Relaxed point defects in Pd7In (I4/mmm)

Each is one defect in a periodic cell, named by the atoms that it adds and removes. Nearby atoms may have rearranged, and its site needn't be the most stable one. Unless it was free, the lattice is the bulk crystal's, which may come from another functional.

One interstitial B atom (BIn9Pd63), relaxed in r2SCAN with the lattice free:
73
Lattice="-5.9167 -5.9167 7.9863 5.9167 -5.9167 7.9863 -23.6667 0 15.9726" pbc="T T T"
Pd -2 -2 4.01
Pd -1.976 -3.956 5.965
Pd 1.977 -3.956 5.965
Pd -3.956 -1.976 5.965
In -3.923 -3.924 7.969
In 0.001 -3.948 7.982
Pd -7.968 -5.917 10.013
Pd -3.863 -5.917 10.013
Pd 0.001 -5.917 9.992
Pd -9.88 -3.921 9.994
Pd -5.916 -3.864 10.013
Pd -11.833 -1.955 9.986
B -5.916 -5.917 10.057
Pd -3.915 -7.917 11.996
Pd 0.001 -7.894 11.975
Pd -9.878 -5.917 11.976
Pd -1.954 -5.917 11.976
Pd -11.833 -3.939 11.975
Pd -7.916 -3.916 11.996
Pd -13.792 -1.96 11.97
Pd -5.916 -5.917 12.076
Pd 0.001 -9.864 13.956
Pd -5.916 -7.914 13.955
Pd -1.959 -7.893 13.951
Pd -11.833 -5.917 13.952
Pd -7.913 -5.917 13.955
Pd -3.919 -5.917 13.955
Pd -13.793 -3.94 13.951
Pd -9.872 -3.94 13.951
Pd -15.773 -1.96 13.951
In -5.916 -5.917 15.938
In -1.992 -9.84 15.955
Pd -11.833 -7.882 15.962
Pd -7.883 -7.884 15.955
Pd -3.949 -7.884 15.955
In -13.801 -5.917 15.968
In -9.864 -5.917 15.968
Pd -11.833 -3.952 15.962
Pd -15.782 -3.949 15.955
Pd -7.869 -9.838 17.981
Pd -13.828 -7.869 17.981
Pd -9.837 -7.869 17.981
Pd -19.704 -5.917 17.972
Pd -15.795 -5.917 17.972
Pd -11.833 -5.917 17.978
Pd -21.671 -3.964 17.981
Pd -17.749 -3.962 17.972
Pd -23.666 -2.052 17.999
Pd -9.832 -9.833 19.983
Pd -15.79 -7.876 19.956
Pd -11.833 -7.872 19.962
Pd -21.688 -5.917 19.961
Pd -17.749 -5.917 19.969
Pd -13.81 -5.917 19.961
Pd -23.666 -3.962 19.962
Pd -19.709 -3.957 19.956
Pd -11.833 -9.836 21.941
Pd -17.749 -7.886 21.942
Pd -13.809 -7.877 21.937
Pd -23.666 -5.917 21.939
Pd -19.719 -5.917 21.942
Pd -15.78 -5.917 21.942
Pd -13.8 -9.866 23.941
In -19.742 -7.91 23.941
In -15.756 -7.91 23.941
Pd -25.631 -5.917 23.948
Pd -21.701 -5.917 23.948
Pd -17.749 -5.917 23.932
In -23.666 -7.885 23.954
Pd -19.744 -9.881 25.967
Pd -25.619 -7.912 25.967
Pd -21.713 -7.912 25.967
Pd -21.706 -9.874 27.943

One interstitial H atom (HIn9Pd63), relaxed in r2SCAN with the lattice free:
73
Lattice="-5.9087 -5.9087 7.9614 5.9087 -5.9087 7.9614 -23.6347 0 15.9227" pbc="T T T"
Pd -1.971 -1.987 3.999
Pd -1.96 -3.949 5.955
Pd 1.98 -3.949 5.955
Pd -3.933 -1.976 5.955
In -7.872 -3.941 7.959
In -3.925 -3.941 7.959
In 0.01 -3.946 7.964
Pd -9.838 -1.974 7.96
Pd -7.89 -5.914 9.973
Pd -3.907 -5.914 9.973
Pd 0.01 -5.914 9.971
Pd -9.843 -3.94 9.971
Pd -5.899 -3.923 9.973
Pd -11.807 -1.971 9.97
H -5.899 -5.914 10.137
Pd 0.01 -7.885 11.949
Pd -9.842 -5.914 11.938
Pd -1.955 -5.914 11.938
Pd -11.807 -3.943 11.949
Pd -13.774 -1.972 11.937
Pd -3.917 -7.895 11.96
Pd -5.899 -5.914 11.968
Pd -7.88 -3.933 11.96
Pd 0.01 -9.854 13.914
Pd -5.899 -7.891 13.918
Pd -1.955 -7.884 13.916
Pd -11.807 -5.914 13.914
Pd -7.875 -5.914 13.918
Pd -3.922 -5.914 13.918
Pd -13.773 -3.944 13.916
Pd -9.842 -3.944 13.916
Pd -15.746 -1.971 13.916
Pd -11.807 -7.881 15.923
Pd -7.867 -7.883 15.921
In -13.775 -5.914 15.925
In -9.839 -5.914 15.925
In -5.899 -5.914 15.918
Pd -19.685 -3.946 15.921
Pd -15.747 -3.946 15.921
Pd -11.807 -3.948 15.923
In -21.651 -1.979 15.92
In -17.716 -1.974 15.925
Pd -7.863 -9.848 17.933
Pd -13.782 -7.878 17.933
Pd -9.833 -7.878 17.933
Pd -19.681 -5.914 17.931
Pd -15.751 -5.914 17.931
Pd -11.807 -5.914 17.933
Pd -21.65 -3.95 17.933
Pd -17.716 -3.949 17.931
Pd -23.625 -1.997 17.934
Pd -9.826 -9.842 19.921
Pd -15.749 -7.881 19.898
Pd -11.807 -7.88 19.899
Pd -21.654 -5.914 19.91
Pd -17.716 -5.914 19.911
Pd -13.778 -5.914 19.91
Pd -23.625 -3.949 19.899
Pd -19.683 -3.948 19.898
Pd -11.807 -9.847 21.879
Pd -17.716 -7.883 21.875
Pd -13.777 -7.88 21.877
Pd -23.625 -5.914 21.876
Pd -19.685 -5.914 21.875
Pd -15.747 -5.914 21.875
In -19.69 -7.888 23.882
Pd -25.591 -5.914 23.885
Pd -21.658 -5.914 23.885
Pd -17.716 -5.914 23.875
Pd -19.691 -9.859 25.894
Pd -25.589 -7.889 25.894
Pd -21.661 -7.889 25.894
Pd -21.658 -9.856 27.859

One interstitial C atom (CIn9Pd63), relaxed in r2SCAN with the lattice free:
73
Lattice="-5.9084 -5.9084 8.007 5.9084 -5.9084 8.007 -23.6338 0 16.0141" pbc="T T T"
Pd -2.023 -1.966 4.001
Pd -2.007 -3.964 6.008
Pd 2 -3.964 6.008
Pd -3.955 -1.966 5.985
Pd -5.912 -5.907 8.016
In -0.003 -3.96 8.018
In -7.875 -3.928 8.008
In -3.949 -3.928 8.008
Pd -7.91 -5.871 10.007
Pd -3.913 -5.871 10.007
Pd -0.003 -5.901 10.034
Pd -9.861 -3.921 10.025
Pd -5.912 -3.922 10.03
Pd -11.82 -1.966 10.014
C -5.912 -7.874 12.011
Pd -3.893 -7.874 12.008
Pd -0.003 -7.874 12.012
Pd -9.861 -5.889 12.006
Pd -5.912 -5.855 12.014
Pd -1.962 -5.889 12.006
Pd -11.82 -3.921 12.012
Pd -7.897 -3.924 12.016
Pd -13.775 -1.966 12.01
Pd -0.003 -9.85 13.992
Pd -5.912 -7.874 14.039
Pd -1.96 -7.874 13.992
Pd -11.82 -5.898 13.992
Pd -7.915 -5.876 14.015
Pd -3.908 -5.876 14.015
Pd -13.775 -3.925 13.997
Pd -9.865 -3.925 13.997
Pd -15.756 -1.966 13.988
Pd -11.82 -7.874 16.015
Pd -7.879 -7.874 16.006
Pd -3.944 -7.874 16.006
In -17.729 -5.88 16.025
In -13.783 -5.911 16.015
In -9.857 -5.911 16.015
Pd -19.692 -3.929 16.015
Pd -15.766 -3.929 16.015
In -21.643 -1.966 16.005
Pd -7.871 -9.829 18.032
Pd -13.796 -7.874 18.037
Pd -9.844 -7.874 18.037
Pd -19.688 -5.919 18.032
Pd -15.769 -5.919 18.032
Pd -11.82 -5.918 18.037
Pd -21.639 -3.969 18.014
Pd -17.729 -3.938 18.041
Pd -23.637 -1.966 17.99
Pd -9.835 -9.833 20.023
Pd -15.774 -7.874 20.017
Pd -11.82 -7.874 20.017
Pd -21.652 -5.915 20.023
Pd -17.729 -5.919 20.019
Pd -13.805 -5.915 20.023
Pd -23.637 -3.985 20.021
Pd -19.688 -3.951 20.013
Pd -11.82 -9.834 22.002
Pd -17.729 -7.874 22.015
Pd -13.793 -7.874 21.995
Pd -23.637 -5.914 22.002
Pd -19.684 -5.915 22.004
Pd -15.774 -5.915 22.004
Pd -17.729 -9.841 24.03
In -23.637 -7.874 24.022
In -19.723 -7.874 24.012
Pd -25.6 -5.911 24.022
Pd -21.674 -5.911 24.022
Pd -19.727 -9.877 26.021
Pd -25.597 -7.874 26.041
Pd -21.677 -7.874 26.041
Pd -21.678 -9.859 28.02

One interstitial N atom (In9NPd63), relaxed in r2SCAN with the lattice free:
73
Lattice="-5.9106 -5.9106 8.0074 5.9106 -5.9106 8.0074 -23.6426 0 16.0149" pbc="T T T"
Pd -2.038 -1.966 4.004
Pd -2.01 -3.966 6.012
Pd 2.003 -3.966 6.012
Pd -3.959 -1.966 5.986
Pd -5.914 -5.912 8.013
In -0.003 -3.961 8.018
In -7.878 -3.93 8.008
In -3.95 -3.93 8.008
Pd -7.914 -5.87 10.004
Pd -3.914 -5.87 10.004
Pd -0.003 -5.903 10.033
Pd -9.865 -3.924 10.027
Pd -5.914 -3.921 10.03
Pd -11.825 -1.966 10.018
N -5.914 -7.877 12.012
Pd -3.879 -7.877 12.011
Pd -0.003 -7.877 12.014
Pd -9.867 -5.892 12.007
Pd -1.96 -5.892 12.007
Pd -5.914 -5.842 12.012
Pd -11.825 -3.922 12.015
Pd -7.899 -3.923 12.016
Pd -13.781 -1.966 12.008
Pd -0.003 -9.856 13.994
Pd -1.958 -7.877 13.994
Pd -11.825 -5.897 13.994
Pd -7.921 -5.877 14.02
Pd -3.907 -5.877 14.02
Pd -13.782 -3.926 13.997
Pd -9.867 -3.926 13.997
Pd -15.761 -1.966 13.99
Pd -5.914 -7.877 14.051
Pd -11.825 -7.877 16.015
Pd -7.879 -7.877 16.01
Pd -3.949 -7.877 16.01
In -17.735 -5.882 16.026
In -13.788 -5.913 16.015
In -9.861 -5.913 16.015
Pd -19.698 -3.929 16.015
Pd -15.772 -3.929 16.015
In -21.651 -1.966 16.005
Pd -7.873 -9.834 18.034
Pd -13.804 -7.877 18.037
Pd -9.845 -7.877 18.037
Pd -19.694 -5.92 18.034
Pd -15.776 -5.92 18.034
Pd -11.825 -5.922 18.037
Pd -21.646 -3.973 18.011
Pd -17.735 -3.94 18.041
Pd -23.646 -1.966 17.979
Pd -9.839 -9.834 20.024
Pd -15.779 -7.877 20.016
Pd -11.825 -7.877 20.017
Pd -21.661 -5.92 20.024
Pd -17.735 -5.921 20.022
Pd -13.81 -5.92 20.024
Pd -23.646 -4.001 20.02
Pd -19.692 -3.952 20.014
Pd -11.825 -9.836 22.003
Pd -17.735 -7.877 22.012
Pd -13.799 -7.877 21.997
Pd -23.646 -5.918 22.003
Pd -19.692 -5.918 22.004
Pd -15.778 -5.918 22.004
Pd -17.735 -9.842 24.028
In -23.646 -7.877 24.023
In -19.73 -7.877 24.012
Pd -25.609 -5.914 24.023
Pd -21.683 -5.914 24.023
Pd -19.735 -9.884 26.019
Pd -25.605 -7.877 26.042
Pd -21.687 -7.877 26.042
Pd -21.689 -9.862 28.022

One interstitial Be atom (BeIn9Pd63), relaxed in r2SCAN with the lattice free:
73
Lattice="-5.9193 -5.9193 7.9906 5.9193 -5.9193 7.9906 -23.6772 0 15.9811" pbc="T T T"
Pd -1.995 -1.95 3.982
Pd -2.012 -3.935 5.967
Pd 1.99 -3.935 5.967
Pd -3.961 -1.955 5.954
In -0.011 -3.935 7.945
In -3.957 -3.935 7.971
Pd -5.93 -1.984 7.95
Pd -7.934 -5.878 9.986
Pd -3.926 -5.878 9.986
Pd -0.011 -5.885 9.983
Pd -9.899 -3.935 9.983
Pd -5.93 -3.935 9.983
Pd -11.85 -1.984 9.983
Pd -3.946 -7.87 11.973
Pd -0.011 -7.878 11.971
Pd -9.883 -5.901 11.964
Pd -5.93 -5.886 11.976
Pd -1.978 -5.901 11.964
Pd -11.85 -3.935 11.984
Pd -7.906 -3.935 11.971
Pd -13.816 -1.968 11.964
Pd -0.011 -9.854 13.943
Pd -1.981 -7.874 13.944
Pd -11.85 -5.92 13.938
Pd -7.91 -5.904 13.944
Pd -3.951 -5.904 13.944
Pd -13.835 -3.935 13.938
Pd -9.865 -3.935 13.938
Pd -15.789 -1.965 13.944
Pd -5.93 -7.852 13.957
Pd -0.011 -11.804 15.941
Pd -15.818 -3.935 15.941
Pd -11.85 -3.935 15.863
In -1.985 -9.854 15.961
Pd -7.901 -7.883 15.954
Pd -3.96 -7.883 15.954
In -13.831 -5.916 15.964
In -9.869 -5.916 15.964
In -5.93 -5.908 15.961
In -17.769 -1.961 15.961
Pd -7.881 -9.854 17.974
Pd -13.854 -7.911 17.976
Pd -9.846 -7.911 17.976
Pd -11.85 -6.054 17.979
Pd -19.712 -5.939 17.976
Pd -15.826 -5.939 17.976
Pd -21.569 -3.935 17.979
Pd -17.769 -3.935 17.973
Pd -23.688 -1.815 17.979
Pd -9.874 -9.854 19.961
Pd -15.802 -7.887 19.955
Pd -11.85 -7.902 19.967
Pd -21.704 -5.919 19.963
Pd -17.769 -5.91 19.961
Pd -13.834 -5.919 19.963
Pd -19.721 -3.935 19.967
Pd -23.688 -3.935 20.105
Pd -11.85 -9.854 21.933
Pd -17.769 -7.869 21.929
Pd -13.829 -7.884 21.935
Pd -23.688 -5.936 21.948
Pd -19.739 -5.914 21.935
Pd -15.799 -5.914 21.935
Pd -13.8 -9.854 23.931
Pd -25.659 -5.905 23.944
Pd -21.717 -5.905 23.944
In -19.75 -7.873 23.954
In -15.788 -7.873 23.954
Pd -19.889 -9.854 25.97
Be -17.769 -9.854 26.003
Pd -25.631 -7.85 25.967
Pd -21.745 -7.85 25.967
Pd -21.736 -9.854 27.957

One interstitial Mg atom (In9MgPd63), relaxed in r2SCAN with the lattice free:
73
Lattice="-5.945 -5.9549 8.0037 -5.945 5.9549 8.0037 -0.0065 23.8195 -16.0129" pbc="T T T"
Pd -0.207 21.838 -14.303
Pd -2.081 21.838 -12.006
Pd -2.048 19.829 -10.002
Pd -3.985 21.838 -10.014
Pd -3.993 25.837 -9.996
In -0.028 11.951 -7.985
Pd -2.017 13.888 -7.98
In -3.979 15.884 -7.978
Pd -2.017 17.879 -7.98
In -3.982 19.811 -7.955
Pd -5.88 21.838 -7.971
Pd -2.002 11.908 -5.987
Pd -5.981 19.887 -6.023
Pd -5.981 23.79 -6.023
Pd -4.02 13.986 -5.884
Pd -4.02 17.781 -5.884
Pd -1.963 9.929 -4.007
Pd -3.969 11.895 -4
Pd -6.096 13.594 -4.003
Mg -5.464 15.884 -4.035
Pd -6.096 18.173 -4.003
Pd -8.046 19.941 -3.995
Pd -6.008 21.838 -4.01
Pd -8.046 23.736 -3.995
Pd -3.994 9.929 -2.076
Pd -4.006 13.966 -2.125
Pd -1.988 7.93 -2.032
Pd -5.991 11.879 -1.982
Pd -7.993 17.893 -1.999
Pd -5.991 19.888 -1.982
Pd -7.968 21.838 -1.974
Pd -9.938 23.795 -1.992
Pd -6.1 15.884 -1.74
Pd -3.975 7.899 -0.054
Pd -3.975 11.958 -0.054
Pd -0.027 0.057 -0.02
In -2.006 5.966 -0.012
In -5.891 9.929 -0.036
In -5.973 13.862 0.019
In -9.927 17.911 0.049
Pd -8.068 15.884 0.065
Pd -7.783 9.929 1.87
Pd -2.041 0.038 2.004
Pd -3.982 2.02 1.994
Pd -5.969 3.974 1.967
Pd -3.982 5.927 1.994
Pd -5.9 7.919 1.997
Pd -5.9 11.938 1.997
Pd -7.947 13.904 2.017
Pd -9.94 15.884 2.077
Pd -3.982 0.03 3.999
Pd -5.91 2.052 4.007
Pd -4.009 3.974 3.994
Pd -5.91 5.896 4.007
Pd -7.777 7.792 3.976
Pd -9.133 9.929 4.028
Pd -5.947 9.929 4.004
Pd -7.777 12.065 3.976
Pd -9.914 13.917 4.004
Pd -9.951 11.847 5.879
Pd -5.902 0.017 5.994
Pd -5.965 3.974 6.035
Pd -7.933 5.972 5.972
Pd -5.902 7.931 5.994
Pd -7.788 9.929 6.162
In -8.059 3.974 7.893
Pd -5.972 1.936 7.984
In -7.951 7.937 7.991
Pd -9.911 9.929 7.984
Pd -7.95 -1.981 9.984
Pd -7.986 1.955 10.007
Pd -9.914 3.974 9.997
Pd -9.927 1.963 12.002

One interstitial O atom (In9OPd63), relaxed in r2SCAN with the lattice free:
73
Lattice="-5.9242 -5.9242 7.9754 5.9337 -5.9227 7.984 -23.7048 0.008 15.9509" pbc="T T T"
Pd -2.13 -2.134 4.128
Pd 1.986 -3.948 5.943
Pd -2.008 -4.014 6.006
Pd -4.009 -2.013 6.006
In -3.966 -3.971 8.004
In -0.008 -3.941 7.956
Pd -8.076 -5.79 9.89
Pd -3.928 -5.929 9.996
Pd 0.011 -5.916 9.996
Pd -9.934 -3.891 9.959
Pd -5.925 -3.932 9.996
Pd -11.862 -1.953 9.963
O -6.891 -6.895 11.029
Pd -13.804 -1.952 11.949
Pd -3.913 -7.914 11.97
Pd 0.011 -7.915 11.963
Pd -9.904 -5.922 11.963
Pd -1.96 -5.917 11.951
Pd -11.855 -3.932 11.961
Pd -7.909 -3.917 11.97
Pd -5.742 -5.746 12.093
Pd -5.915 -7.91 13.916
Pd -1.953 -7.896 13.929
Pd -11.853 -5.93 13.924
Pd -7.905 -5.919 13.916
Pd -13.802 -3.933 13.938
Pd -9.868 -3.942 13.918
Pd -15.785 -1.95 13.938
Pd -0.006 -9.903 13.965
Pd -3.873 -5.898 13.979
In -1.975 -9.826 15.916
Pd -7.898 -7.902 15.924
Pd -3.947 -7.885 15.93
In -9.86 -5.936 15.931
In -5.917 -5.921 15.919
Pd -11.814 -3.986 15.913
Pd -11.86 -7.891 15.969
In -13.806 -5.923 15.967
Pd -15.792 -3.94 15.951
Pd -19.73 -5.934 17.938
Pd -15.812 -5.923 17.945
Pd -21.668 -4.006 17.935
Pd -17.775 -3.96 17.945
Pd -23.566 -2.148 17.866
Pd -7.881 -9.858 17.954
Pd -13.839 -7.893 17.965
Pd -9.853 -7.885 17.954
Pd -11.835 -5.917 17.971
Pd -15.815 -7.877 19.931
Pd -11.837 -7.888 19.927
Pd -21.708 -5.928 19.936
Pd -17.782 -5.93 19.944
Pd -13.835 -5.918 19.939
Pd -23.698 -3.976 19.938
Pd -19.729 -3.963 19.931
Pd -9.8 -9.805 19.962
Pd -17.772 -7.895 21.927
Pd -13.816 -7.881 21.904
Pd -23.706 -5.925 21.9
Pd -19.747 -5.92 21.927
Pd -15.823 -5.935 21.94
Pd -11.818 -9.802 21.954
Pd -13.805 -9.876 23.905
In -23.7 -7.878 23.943
In -19.766 -7.914 23.906
In -15.746 -7.904 23.891
Pd -25.667 -5.933 23.945
Pd -21.762 -5.886 23.889
Pd -17.803 -5.951 23.967
Pd -19.748 -9.881 25.932
Pd -25.669 -7.911 25.941
Pd -21.733 -7.896 25.932
Pd -21.775 -9.923 27.931

One interstitial Co atom (CoIn9Pd63, net moment 7.7 μB), relaxed in r2SCAN with the lattice free:
73
Lattice="-5.9474 -5.9474 -8.0096 5.9365 -5.9379 8.0106 -23.7693 -0.0204 -16.0192" pbc="T T T"
Pd -27.736 -5.967 -21.995
Pd -25.746 -5.953 -20.032
Pd -23.8 -5.97 -18.066
In -21.769 -5.968 -16.056
Pd -23.758 -4.063 -16.077
Pd -19.838 -7.952 -16.018
Pd -19.82 -9.908 -14.005
Pd -21.781 -7.917 -14.021
Pd -17.826 -7.948 -14.037
Pd -19.797 -5.982 -14.02
Pd -15.858 -5.964 -14.01
Pd -21.755 -4.025 -14.025
Pd -17.858 -3.999 -14.027
Pd -19.805 -2.015 -14.028
Pd -17.849 -9.892 -12.013
Pd -19.774 -7.923 -12.022
Pd -15.882 -7.925 -12.021
Pd -17.851 -6 -12.012
Pd -13.884 -5.965 -12.013
Pd -15.957 -4.083 -12.03
Pd -19.779 -4.028 -12.024
Pd -17.838 -2.022 -12.016
Pd -13.867 -7.912 -10.051
Pd -15.849 -9.937 -10.05
Pd -17.826 -7.949 -9.998
Pd -15.866 -5.955 -10.03
Pd -11.874 -5.959 -10.008
Pd -17.858 -3.994 -10.013
Pd -13.869 -3.975 -10.05
Pd -15.93 -2.008 -9.957
In -15.775 -7.95 -8.088
In -11.887 -11.873 -7.998
Pd -13.873 -9.947 -8.049
In -11.916 -7.911 -8.012
Pd -9.88 -5.954 -7.976
Pd -17.823 -5.937 -8.017
Pd -13.885 -5.942 -8.012
In -15.845 -3.982 -8.012
In -7.921 -3.995 -7.98
Pd -9.826 -2.005 -7.958
In -11.877 -4.052 -7.937
Pd -5.867 -8.01 -6.279
Pd -9.991 -7.952 -6.056
Pd -5.934 -3.886 -6.068
Pd -7.924 -9.906 -5.978
Pd -11.915 -5.96 -5.973
Pd -9.89 -3.978 -5.975
Pd -7.919 -1.964 -5.97
Pd -7.876 -6.006 -5.916
Pd -5.91 -10.069 -4.011
Pd -8.39 -8.012 -3.994
Pd -3.811 -7.97 -4.004
Co -6.178 -7.702 -4.008
Pd -9.98 -5.907 -4.016
Pd -5.868 -5.489 -4.021
Pd -7.972 -3.9 -3.999
Pd -3.858 -3.859 -3.996
Pd -5.92 -1.978 -4.01
Pd -7.873 -6.003 -2.099
Pd -3.928 -9.946 -2
Pd -1.974 -7.939 -2.004
Pd -3.973 -5.956 -2.037
Pd -1.978 -3.958 -2.016
Pd -5.927 -3.889 -1.959
Pd -3.943 -1.958 -1.999
Pd -5.87 -8.013 -1.736
Pd -0.038 -7.895 -0.003
In -1.999 -5.933 -0.003
Pd -3.956 -3.976 -0.003
In -2.007 -1.993 -0.017
Pd 0.006 -5.958 1.998
Pd 2.023 -5.975 4.009
Pd 3.977 -5.957 6.005

One interstitial F atom (FIn9Pd63, net moment 7.3 μB), relaxed in r2SCAN with the lattice free:
73
Lattice="-5.9471 -5.9414 7.9878 5.9298 -5.9298 7.983 -23.7596 -0.0175 15.985" pbc="T T T"
Pd -1.975 -1.987 3.984
Pd -1.993 -3.967 5.933
Pd 1.958 -3.938 5.946
Pd -3.947 -1.997 5.948
Pd -5.942 -5.947 8.008
Pd -1.975 -5.925 7.971
Pd 1.891 -5.853 7.984
In -7.929 -3.967 8
In -3.955 -3.95 7.973
Pd -7.91 -5.95 9.989
Pd -3.89 -5.854 10.01
Pd -0.016 -5.929 10.007
Pd -9.91 -3.958 10.012
Pd -5.934 -3.957 9.992
Pd -11.901 -2.01 10.014
Pd -9.883 -5.968 11.932
Pd -0.02 -7.929 11.955
Pd -5.912 -5.85 12.033
Pd -1.968 -5.918 11.982
Pd -11.878 -3.973 12.001
Pd -7.91 -3.954 11.959
Pd -13.863 -1.988 12.001
Pd -3.874 -7.869 12.055
Pd -5.943 -7.91 13.92
Pd -11.855 -6.025 13.874
Pd -7.912 -5.957 13.936
Pd -9.826 -3.996 13.874
Pd -15.937 -1.98 13.888
Pd -0.022 -9.885 13.969
Pd -1.975 -7.925 13.977
Pd -3.95 -5.912 13.989
Pd -13.842 -3.976 13.978
Pd -11.65 -4.201 15.78
In -5.975 -9.876 15.954
Pd -11.879 -7.919 15.973
Pd -7.904 -7.947 15.955
Pd -3.984 -7.929 15.959
In -9.815 -6.036 15.975
In -13.868 -5.949 15.972
In -5.959 -5.949 15.961
Pd -15.839 -3.973 16.001
Pd -7.911 -9.88 17.997
Pd -13.886 -7.922 17.971
Pd -9.9 -7.93 18
Pd -19.798 -5.962 18.005
Pd -15.932 -6.026 18.003
Pd -11.903 -5.952 17.979
Pd -21.776 -3.96 17.983
Pd -17.829 -3.981 17.985
Pd -23.529 -1.823 18.241
Pd -11.915 -7.927 19.934
Pd -21.802 -5.937 19.95
Pd -19.801 -3.948 19.939
Pd -9.895 -9.882 19.988
Pd -15.869 -7.947 19.974
Pd -17.846 -5.968 19.993
Pd -13.917 -6.042 20.048
Pd -23.758 -3.981 19.958
Pd -23.784 -5.938 21.931
Pd -19.818 -5.855 21.876
Pd -11.901 -9.894 21.961
Pd -17.822 -7.95 21.966
Pd -13.862 -7.94 21.969
Pd -15.875 -5.965 21.981
In -20.024 -7.715 23.691
Pd -13.879 -9.914 23.961
In -23.767 -7.927 23.98
In -15.849 -7.924 23.959
F -18.865 -8.874 24.96
Pd -25.753 -7.917 25.964
Pd -21.783 -7.947 25.969
Pd -19.986 -10.14 26.224
Pd -21.883 -9.945 28.013
